Relaxed structures from a DFT study of these cases:
- H2 adsorbed on methylated amorphous SiO2 (a model of SiOCH), with 2.8 Si-CH3 and 1.4 OH per nm², carrying the product of O-H* + Mo(NtBu)2(NMe2)2 → O-Mo(NtBu)2(NMe2)* + HNMe2
- the reaction Mo(NtBu)2(NMe2)* + H2 → MoH(NtBu)2* + HNMe2 on methylated amorphous SiO2 (a model of SiOCH), with 2.8 Si-CH3 and 1.4 OH per nm², carrying the product of O-H* + Mo(NtBu)2(NMe2)2 → O-Mo(NtBu)2(NMe2)* + HNMe2
- the reaction Mo(NtBu)2(NMe2)* + H2 → MoH(NtBu)(NHtBu)(NMe2)* on methylated amorphous SiO2 (a model of SiOCH), with 2.8 Si-CH3 and 1.4 OH per nm², carrying the product of O-H* + Mo(NtBu)2(NMe2)2 → O-Mo(NtBu)2(NMe2)* + HNMe2

They can include metastable forms and reference structures, such as a clean host or a free molecule. Learned potentials proposed many of the starting structures, and made any amorphous part.

A slab (C14H45MoN3O56Si29), relaxed in r2SCAN+rVV10 with the first 34 atoms held:
148
Lattice="12.0481 0 0 -0.1842 12.0409 0 0 0 30" pbc="T T F"
H 6.495 8.504 6
H 1.397 2.37 6.221
H 5.891 4.253 6.189
H 11.44 11.547 6.236
O 0.269 11.59 6.618
O 0.771 2.226 6.933
O 8.161 3.645 7.092
H 10.634 4.226 7.212
Si 6.606 3.958 7.436
Si 6.571 8.685 7.449
Si 0.771 0.764 7.654
O 7.192 10.182 7.744
H 2.94 4.14 7.884
Si 9.444 3.98 8.027
O 5.941 2.668 8.148
O 7.549 7.546 8.092
O 5.076 8.57 8.086
O 2.237 0.405 8.21
O 6.488 5.182 8.481
O 9.145 0.083 8.704
O 11.695 0.874 8.784
O 9.067 5.368 8.81
O 3.884 10.753 8.875
O 9.703 2.679 8.951
Si 7.654 6.183 8.968
Si 7.948 10.878 9
Si 3.326 0.06 9.346
Si 10.2 1.178 9.301
Si 4.285 9.267 9.312
O 8.806 9.659 9.647
O 2.968 8.441 9.835
O 6.863 11.426 10.101
O 5.329 9.28 10.562
O 2.308 11.819 10.685
Si 3.016 4.298 9.331
O 3.019 5.894 9.464
O 4.474 1.163 9.663
Si 5.368 2.514 9.67
O 4.382 3.743 9.991
O 1.801 3.606 10.154
O 7.308 6.463 10.517
Si 2.852 7.022 10.576
O 6.537 2.633 10.809
O 10.323 1.084 10.904
Si 9.203 9.482 11.212
O 1.408 6.788 11.28
O 11.726 3.254 11.543
O 10.683 10.025 11.472
O 4.135 7.032 11.583
Si 1.296 3.315 11.668
O 9.02 7.969 11.72
Si 7.092 11.468 11.715
Si 10.47 2.323 11.937
O 9.044 3.152 11.878
Si 4.971 8.399 11.917
Si 7.579 2.414 12.037
Si 7.677 7.092 11.952
Si 2 0.296 12.129
O 7.93 0.848 12.057
O 8.174 10.35 12.096
O 1.971 1.93 12.213
O 0.311 11.837 12.325
O 6.409 7.963 12.517
O 1.678 4.575 12.649
Si 1.152 6.124 12.744
O 5.862 11.272 12.747
Si 11.429 10.61 12.78
O 3.981 9.248 12.869
O 8.004 5.967 13.039
O 11.687 6.142 13.338
O 0.279 9.362 13.28
O 2.73 11.614 13.257
O 10.767 1.81 13.424
O 7.07 2.759 13.54
H 9.227 3.884 13.727
O 1.927 7.171 13.733
O 10.392 11.235 13.868
Si 3.353 10.28 13.95
Si 1.133 8.481 14.337
Si 5.959 11.254 14.412
Si 10.33 0.689 14.515
O 9.196 4.279 14.61
Si 8.51 5.763 14.574
H 7.035 9.113 14.717
H 8.262 10.375 14.722
O 8.766 0.987 14.805
O 6.217 0.734 14.939
Si 7.388 1.855 14.901
Si 11.304 6.482 14.922
O 2.267 9.495 14.878
O 4.519 10.726 14.95
H 3.081 1.495 15.048
O 9.713 6.803 14.971
C 7.257 10.127 15.053
H 2.442 3.138 15.222
H 4.178 2.828 15.42
H 6.246 5.422 15.443
O 0.063 7.855 15.377
C 3.178 2.428 15.604
C 7.11 6.021 15.735
H 6.812 7.072 15.711
O 11.196 0.83 15.837
H 11.403 4.18 15.824
H 0.916 5.015 15.91
C 11.884 5.136 16.031
H 7.233 10.142 16.146
C 7.302 2.762 16.492
H 6.387 3.345 16.592
H 8.16 3.409 16.644
H 9.999 9.519 16.567
H 7.375 5.775 16.764
H 10.294 10.119 16.895
H 3.856 0.204 17.043
H 1.611 10.813 17.022
C 2.965 2.185 17.102
H 11.705 5.405 17.074
N 1.633 1.67 17.282
H 7.303 2.003 17.279
Mo 0.041 1.016 17.547
H 4.975 1.486 17.507
H 2.438 4.244 17.541
C 3.951 1.127 17.615
H 4.161 3.875 17.726
H 0.719 9.439 17.678
C 3.15 3.49 17.879
C 1.132 10.426 17.92
H 9.997 4.291 18.202
N 0.073 11.312 18.372
H 3.758 0.915 18.669
N 11.135 1.927 18.706
H 1.9 10.299 18.696
H 3 3.328 18.947
H 0.436 4.255 18.93
H 8.843 3.26 19.057
C 9.75 3.854 19.171
H 11.028 9.825 19.367
C 11.462 10.814 19.562
C 10.903 2.976 19.67
C 0.117 3.813 19.874
H 9.554 4.661 19.881
H 10.668 11.491 19.868
H 0.928 3.184 20.243
H 0.131 10.704 20.388
H -0.065 4.612 20.596
H 9.614 1.687 20.849
C 10.504 2.303 20.989
H 11.314 1.668 21.351
H 10.289 3.059 21.747

A slab (C14H45MoN3O56Si29), relaxed in r2SCAN+rVV10 with the first 34 atoms held:
148
Lattice="12.0481 0 0 -0.1842 12.0409 0 0 0 30" pbc="T T F"
H 6.495 8.504 6
H 1.397 2.37 6.221
H 5.891 4.253 6.189
H 11.44 11.547 6.236
O 0.269 11.59 6.618
O 0.771 2.226 6.933
O 8.161 3.645 7.092
H 10.634 4.226 7.212
Si 6.606 3.958 7.436
Si 6.571 8.685 7.449
Si 0.771 0.764 7.654
O 7.192 10.182 7.744
H 2.94 4.14 7.884
Si 9.444 3.98 8.027
O 5.941 2.668 8.148
O 7.549 7.546 8.092
O 5.076 8.57 8.086
O 2.237 0.405 8.21
O 6.488 5.182 8.481
O 9.145 0.083 8.704
O 11.695 0.874 8.784
O 9.067 5.368 8.81
O 3.884 10.753 8.875
O 9.703 2.679 8.951
Si 7.654 6.183 8.968
Si 7.948 10.878 9
Si 3.326 0.06 9.346
Si 10.2 1.178 9.301
Si 4.285 9.267 9.312
O 8.806 9.659 9.647
O 2.968 8.441 9.835
O 6.863 11.426 10.101
O 5.329 9.28 10.562
O 2.308 11.819 10.685
Si 3.014 4.299 9.331
O 3.011 5.894 9.469
O 4.473 1.164 9.663
Si 5.367 2.516 9.67
O 4.383 3.746 9.99
O 1.802 3.603 10.155
O 7.308 6.464 10.517
Si 2.85 7.024 10.581
O 6.537 2.634 10.81
O 10.325 1.085 10.903
Si 9.205 9.482 11.211
O 1.409 6.792 11.294
O 11.728 3.256 11.544
O 10.686 10.024 11.469
O 4.136 7.033 11.584
Si 1.298 3.315 11.67
O 9.021 7.969 11.72
Si 7.095 11.467 11.714
Si 10.471 2.325 11.934
O 9.045 3.153 11.873
Si 4.971 8.4 11.918
Si 7.581 2.415 12.035
Si 7.677 7.093 11.952
Si 2.003 0.297 12.13
O 7.931 0.849 12.054
O 8.178 10.352 12.095
O 1.971 1.93 12.215
O 0.315 11.834 12.328
O 6.411 7.964 12.518
O 1.682 4.574 12.651
O 5.867 11.269 12.749
Si 1.157 6.123 12.756
Si 11.434 10.605 12.777
O 3.982 9.249 12.87
O 8.006 5.966 13.037
O 0.284 9.356 13.274
O 2.737 11.618 13.257
O 10.768 1.808 13.419
O 11.695 6.134 13.359
O 7.074 2.759 13.539
H 9.235 3.886 13.728
O 1.93 7.17 13.747
O 10.396 11.228 13.867
Si 3.355 10.282 13.952
Si 1.135 8.484 14.341
Si 5.965 11.251 14.414
Si 10.333 0.685 14.507
O 9.203 4.283 14.609
Si 8.512 5.764 14.572
H 7.042 9.111 14.728
H 8.269 10.371 14.721
O 8.77 0.982 14.802
O 6.222 0.732 14.938
Si 7.393 1.853 14.898
Si 11.302 6.49 14.938
O 2.266 9.502 14.879
O 9.71 6.808 14.971
O 4.525 10.723 14.951
H 3.175 1.496 15.063
C 7.265 10.127 15.058
H 2.434 3.087 15.308
H 6.248 5.415 15.434
O 0.058 7.868 15.382
H 4.184 2.873 15.517
C 3.208 2.404 15.665
C 7.108 6.017 15.73
H 6.808 7.067 15.705
O 11.204 0.828 15.824
H 11.411 4.194 15.85
H 0.907 5.056 15.99
C 11.869 5.157 16.072
H 7.243 10.146 16.151
C 7.312 2.76 16.489
H 6.396 3.341 16.594
H 8.17 3.409 16.638
H 7.371 5.771 16.76
H 4.021 0.167 17.005
C 2.993 2.075 17.147
H 11.647 5.424 17.108
N 1.697 1.461 17.28
H 7.318 2 17.275
H 1.908 10.699 17.292
Mo 0.08 0.863 17.523
C 4.037 1.061 17.628
H 5.035 1.496 17.568
H 0.913 9.282 17.649
H 2.312 4.064 17.678
H 4.057 3.814 17.866
C 3.075 3.349 17.989
C 1.238 10.259 18.026
H 9.981 4.096 18.306
N 0.085 11.113 18.255
H 3.837 0.778 18.664
N 11.196 1.757 18.711
H 10.842 9.577 18.867
H 2.928 3.123 19.045
H 1.79 10.096 18.962
H 8.841 2.97 19.054
H 0.369 4.134 19.105
C 9.718 3.592 19.238
C 11.224 10.539 19.23
H 10.381 11.203 19.408
C 10.89 2.734 19.725
C 0.058 3.614 20.011
H 9.463 4.346 19.986
H 11.741 10.356 20.183
H 1.698 0.318 20.334
H 0.892 3.004 20.358
H 9.618 1.338 20.796
H 11.871 4.355 20.779
H 2.026 0.17 20.986
C 10.483 1.973 20.995
H 11.305 1.344 21.338
H 10.223 2.676 21.789

A slab (C14H43MoN3O56Si29), relaxed in r2SCAN+rVV10 with the first 34 atoms held:
146
Lattice="12.0481 0 0 -0.1842 12.0409 0 0 0 30" pbc="T T F"
H 6.495 8.504 6
H 1.397 2.37 6.221
H 5.891 4.253 6.189
H 11.44 11.547 6.236
O 0.269 11.59 6.618
O 0.771 2.226 6.933
O 8.161 3.645 7.092
H 10.634 4.226 7.212
Si 6.606 3.958 7.436
Si 6.571 8.685 7.449
Si 0.771 0.764 7.654
O 7.192 10.182 7.744
H 2.94 4.14 7.884
Si 9.444 3.98 8.027
O 5.941 2.668 8.148
O 7.549 7.546 8.092
O 5.076 8.57 8.086
O 2.237 0.405 8.21
O 6.488 5.182 8.481
O 9.145 0.083 8.704
O 11.695 0.874 8.784
O 9.067 5.368 8.81
O 3.884 10.753 8.875
O 9.703 2.679 8.951
Si 7.654 6.183 8.968
Si 7.948 10.878 9
Si 3.326 0.06 9.346
Si 10.2 1.178 9.301
Si 4.285 9.267 9.312
O 8.806 9.659 9.647
O 2.968 8.441 9.835
O 6.863 11.426 10.101
O 5.329 9.28 10.562
O 2.308 11.819 10.685
Si 3.014 4.299 9.331
O 3.011 5.894 9.469
O 4.473 1.164 9.663
Si 5.367 2.516 9.671
O 4.383 3.746 9.99
O 1.802 3.602 10.154
O 7.308 6.463 10.517
Si 2.85 7.024 10.581
O 6.536 2.634 10.811
O 10.325 1.085 10.902
Si 9.206 9.482 11.211
O 1.409 6.793 11.294
O 11.727 3.259 11.541
O 10.687 10.023 11.47
O 4.135 7.033 11.584
Si 1.297 3.315 11.669
O 9.022 7.969 11.719
Si 7.095 11.468 11.715
Si 10.471 2.326 11.932
O 9.044 3.154 11.873
Si 4.972 8.4 11.918
Si 7.581 2.414 12.036
Si 7.678 7.093 11.952
Si 2.004 0.296 12.131
O 7.933 0.849 12.053
O 8.179 10.352 12.095
O 1.968 1.929 12.214
O 0.317 11.829 12.33
O 6.411 7.965 12.517
O 1.683 4.574 12.65
Si 1.158 6.122 12.757
Si 11.435 10.602 12.779
O 5.869 11.271 12.75
O 3.984 9.249 12.872
O 8.008 5.968 13.038
O 0.28 9.35 13.278
O 2.74 11.618 13.256
O 10.77 1.809 13.415
O 11.697 6.133 13.361
O 7.077 2.756 13.541
H 9.232 3.888 13.722
O 1.932 7.169 13.748
O 10.398 11.227 13.869
Si 3.356 10.283 13.953
Si 1.135 8.481 14.344
Si 5.967 11.251 14.415
Si 10.339 0.686 14.505
O 9.204 4.282 14.605
Si 8.514 5.764 14.573
H 7.042 9.108 14.719
H 8.27 10.369 14.728
O 8.775 0.979 14.8
O 6.228 0.731 14.944
Si 7.4 1.851 14.901
Si 11.305 6.484 14.941
O 2.266 9.502 14.879
O 9.714 6.805 14.975
O 4.525 10.725 14.952
H 3.263 1.472 15.053
C 7.264 10.122 15.057
H 2.454 3.03 15.292
H 6.251 5.412 15.438
O 0.063 7.861 15.388
H 4.207 2.888 15.527
C 3.25 2.378 15.658
C 7.111 6.015 15.733
H 6.81 7.065 15.709
O 11.212 0.84 15.817
H 11.416 4.179 15.827
H 0.907 5.046 15.992
C 11.868 5.142 16.067
H 7.236 10.134 16.15
C 7.33 2.758 16.494
H 6.421 3.349 16.601
H 8.195 3.397 16.643
H 7.377 5.769 16.762
H 4.105 0.158 17.013
C 3.024 2.037 17.135
H 11.635 5.391 17.106
N 1.75 1.375 17.248
H 7.328 1.996 17.278
H 2.066 10.649 17.391
Mo 0.13 0.79 17.492
C 4.091 1.054 17.633
H 5.076 1.517 17.582
H 1.074 9.203 17.623
H 2.266 3.997 17.663
H 4.017 3.811 17.868
C 3.052 3.311 17.98
C 1.328 10.185 18.039
N 0.134 11.007 18.134
H 10.038 3.996 18.416
H 10.85 9.434 18.523
H 3.885 0.771 18.667
N 11.272 1.655 18.723
H 2.902 3.077 19.035
H 1.769 10.027 19.033
C 11.165 10.387 18.965
H 8.907 2.822 19.099
H 10.293 11.032 19.054
H 0.407 4.035 19.223
C 9.773 3.446 19.32
C 10.953 2.581 19.777
H 11.555 10.18 19.972
C 0.107 3.466 20.104
H 9.501 4.161 20.1
H 0.953 2.852 20.417
H 9.698 1.126 20.786
H 11.911 4.164 20.908
C 10.552 1.765 21.013
H 11.382 1.132 21.332
H 10.282 2.429 21.837
